Relaxed structures: Cmce P(010) on P42/mnm TiO2(110)

4 cells of P(010) on 3 of TiO2(110), with [100] along [1-10]; the film is strained by −1.1% and −1.3% in the plane and +0.4% along its normal. The learned potential PET-MAD placed the film on the substrate, for up to three pairs of terminations. DFT then relaxed up to 6 Å on each side of the interface, with the rest of the substrate held and the rest of the film rigid, and the same atoms of each slab alone.

The interface (O72P80Ti36), relaxed in r2SCAN+rVV10:
188
Lattice="0 6.4877 0 -8.8722 0 0 0 0 57.6" pbc="T T F"
O -8.862 6.484 6.611
O -5.905 6.484 6.611
O -2.947 6.484 6.611
Ti -7.375 0.003 7.673
Ti -4.418 0.003 7.673
Ti -1.461 0.003 7.673
O -7.389 2.026 7.739
O -4.431 2.026 7.739
O -1.474 2.026 7.739
O -7.388 4.46 7.744
O -4.43 4.46 7.744
O -1.473 4.46 7.744
Ti -8.869 3.245 8.066
Ti -5.911 3.245 8.066
Ti -2.954 3.245 8.066
O -5.915 0.003 9.149
O -2.957 0.003 9.149
O 0 0.003 9.149
O -5.915 3.242 9.863
O -2.957 3.242 9.863
O 0 3.242 9.863
Ti -8.861 6.487 11.001
Ti -5.903 6.487 11.001
Ti -2.946 6.487 11.001
O -7.394 1.298 11.11
O -4.436 1.298 11.11
O -1.479 1.298 11.11
O -7.394 5.187 11.11
O -4.437 5.187 11.11
O -1.48 5.187 11.11
Ti -7.394 3.243 11.222
Ti -4.437 3.243 11.222
Ti -1.479 3.243 11.222
O -5.915 3.244 12.398
O -2.957 3.244 12.398
O 0 3.244 12.398
O -5.915 0 13.102
O -2.957 0 13.102
O 0 0 13.102
Ti -7.394 0 14.372
Ti -4.436 0 14.372
Ti -1.479 0 14.372
O -7.394 1.974 14.372
O -4.436 1.974 14.372
O -1.479 1.974 14.372
Ti -5.915 3.244 14.372
Ti -2.957 3.244 14.372
Ti 0 3.244 14.372
O -7.394 4.514 14.372
O -4.436 4.514 14.372
O -1.479 4.514 14.372
O -5.915 0 15.641
O -2.957 0 15.641
O 0 0 15.641
O -5.915 3.244 16.345
O -2.957 3.244 16.345
O 0 3.244 16.345
Ti -5.915 0 17.615
Ti -2.957 0 17.615
Ti 0 0 17.615
O -7.394 1.27 17.615
O -4.436 1.27 17.615
O -1.479 1.27 17.615
Ti -7.394 3.244 17.615
Ti -4.436 3.244 17.615
Ti -1.479 3.244 17.615
O -7.394 5.218 17.615
O -4.436 5.218 17.615
O -1.479 5.218 17.615
O -5.915 3.244 18.885
O -2.957 3.244 18.885
O 0 3.244 18.885
O -5.915 0 19.589
O -2.957 0 19.589
O 0 0 19.589
Ti -2.954 3.241 20.828
Ti -0.002 3.241 20.839
Ti -7.391 6.484 20.8
Ti -4.44 6.484 20.799
Ti -1.478 6.485 20.795
O -7.388 1.963 20.883
O -4.439 1.963 20.887
O -1.476 1.964 20.876
Ti -5.917 3.241 20.885
O -7.389 4.525 20.882
O -4.44 4.525 20.887
O -1.477 4.524 20.876
O -8.87 0 22.171
O -5.918 0 22.172
O -2.955 0 22.171
O -2.952 3.244 22.842
O -8.855 3.244 22.858
O -5.924 3.244 22.944
Ti -8.87 0 23.97
Ti -5.919 0 23.98
Ti -2.956 0 23.969
Ti -7.519 3.244 24.1
Ti -4.324 3.244 24.052
O -7.386 1.247 24.294
O -4.447 1.247 24.278
O -1.48 1.229 24.279
Ti -1.497 3.244 24.306
O -7.386 5.241 24.295
O -4.447 5.241 24.278
O -1.48 5.259 24.279
O -2.987 3.244 25.334
O -8.864 3.244 25.351
O -5.85 3.243 25.79
P -5.371 3.243 27.273
P -3.958 1.552 27.511
P -3.959 4.933 27.512
P -5.52 6.487 27.533
P -8.508 1.61 27.721
P -8.507 4.876 27.721
P -1.109 6.486 27.679
P -1.1 3.243 27.779
P -6.249 3.244 29.492
P -3.399 1.631 29.711
P -3.399 4.852 29.712
P -6.191 6.487 29.691
P -7.669 1.622 29.787
P -7.67 4.865 29.788
P -1.917 6.485 29.777
P -1.905 3.241 29.854
P -5.59 1.618 32.944
P -1.154 1.618 32.944
P -8.553 3.24 32.933
P -4.117 3.24 32.933
P -5.59 4.862 32.944
P -1.154 4.862 32.944
P -8.553 6.484 32.933
P -4.117 6.484 32.933
P -6.336 1.623 35.066
P -1.9 1.623 35.066
P -7.807 3.242 35.056
P -3.371 3.242 35.056
P -6.336 4.866 35.066
P -1.9 4.866 35.066
P -7.807 6.486 35.056
P -3.371 6.486 35.056
P -8.553 1.618 38.287
P -4.117 1.618 38.287
P -5.59 3.24 38.298
P -1.154 3.24 38.298
P -8.553 4.862 38.287
P -4.117 4.862 38.287
P -5.59 6.484 38.298
P -1.154 6.484 38.298
P -6.336 0.001 40.419
P -1.9 0.001 40.419
P -7.807 1.62 40.409
P -3.371 1.62 40.409
P -6.336 3.244 40.419
P -1.9 3.244 40.419
P -7.807 4.864 40.409
P -3.371 4.864 40.409
P -8.553 3.24 43.641
P -4.117 3.24 43.641
P -8.553 6.484 43.641
P -4.117 6.484 43.641
P -5.59 1.618 43.652
P -1.154 1.618 43.652
P -5.59 4.862 43.652
P -1.154 4.862 43.652
P -6.336 1.623 45.773
P -1.9 1.623 45.773
P -7.807 3.242 45.763
P -3.371 3.242 45.763
P -6.336 4.866 45.773
P -1.9 4.866 45.773
P -7.807 6.486 45.763
P -3.371 6.486 45.763
P -5.633 0.004 48.995
P -1.197 0.004 48.995
P -8.599 1.626 48.984
P -4.163 1.626 48.984
P -5.633 3.248 48.995
P -1.197 3.248 48.995
P -8.599 4.87 48.984
P -4.163 4.87 48.984
P -6.389 0.005 51.097
P -1.953 0.005 51.097
P -7.85 1.625 51.088
P -3.414 1.625 51.088
P -6.389 3.249 51.097
P -1.953 3.249 51.097
P -7.85 4.869 51.088
P -3.414 4.869 51.088

The strained slab of Cmce P(010) alone (P80), relaxed in r2SCAN+rVV10:
80
Lattice="0 6.4877 0 -8.8722 0 0 0 0 38.4" pbc="T T F"
P -8.553 1.617 7.433
P -4.117 1.618 7.433
P -5.588 3.239 7.438
P -1.151 3.239 7.438
P -8.553 4.861 7.433
P -4.117 4.86 7.433
P -5.587 6.483 7.439
P -1.152 6.483 7.439
P -7.808 1.617 9.563
P -3.373 1.617 9.563
P -6.33 3.239 9.569
P -1.895 3.239 9.568
P -7.809 4.861 9.564
P -3.372 4.862 9.563
P -6.331 6.483 9.569
P -1.894 6.483 9.57
P -5.523 1.611 12.789
P -1.087 1.611 12.789
P -8.486 3.233 12.778
P -4.049 3.233 12.778
P -5.523 4.855 12.789
P -1.087 4.855 12.789
P -8.486 6.477 12.778
P -4.049 6.477 12.778
P -6.269 1.616 14.911
P -1.833 1.616 14.911
P -7.74 3.236 14.901
P -3.304 3.236 14.901
P -6.269 4.86 14.911
P -1.833 4.86 14.911
P -7.74 6.479 14.901
P -3.304 6.479 14.901
P -8.486 1.611 18.132
P -4.049 1.611 18.132
P -5.523 3.233 18.143
P -1.087 3.233 18.143
P -8.486 4.855 18.132
P -4.049 4.855 18.132
P -5.523 6.477 18.143
P -1.087 6.477 18.143
P -7.74 1.614 20.255
P -3.304 1.614 20.255
P -6.269 3.238 20.265
P -1.833 3.238 20.265
P -7.74 4.857 20.255
P -3.304 4.857 20.255
P -6.269 6.481 20.265
P -1.833 6.481 20.265
P -5.523 1.611 23.497
P -1.087 1.611 23.497
P -8.486 3.233 23.486
P -4.049 3.233 23.486
P -5.523 4.855 23.497
P -1.087 4.855 23.497
P -8.486 6.477 23.486
P -4.049 6.477 23.486
P -6.269 1.616 25.619
P -1.833 1.616 25.619
P -7.74 3.236 25.608
P -3.304 3.236 25.608
P -6.269 4.86 25.619
P -1.833 4.86 25.619
P -7.74 6.479 25.608
P -3.304 6.479 25.608
P -8.532 1.619 28.829
P -4.096 1.619 28.829
P -5.566 3.241 28.84
P -1.13 3.241 28.84
P -8.532 4.863 28.829
P -4.096 4.863 28.829
P -5.566 6.485 28.84
P -1.13 6.485 28.84
P -7.783 1.619 30.933
P -3.347 1.619 30.933
P -6.321 3.242 30.942
P -1.885 3.242 30.942
P -7.783 4.862 30.933
P -3.347 4.862 30.933
P -6.321 6.486 30.942
P -1.885 6.486 30.942
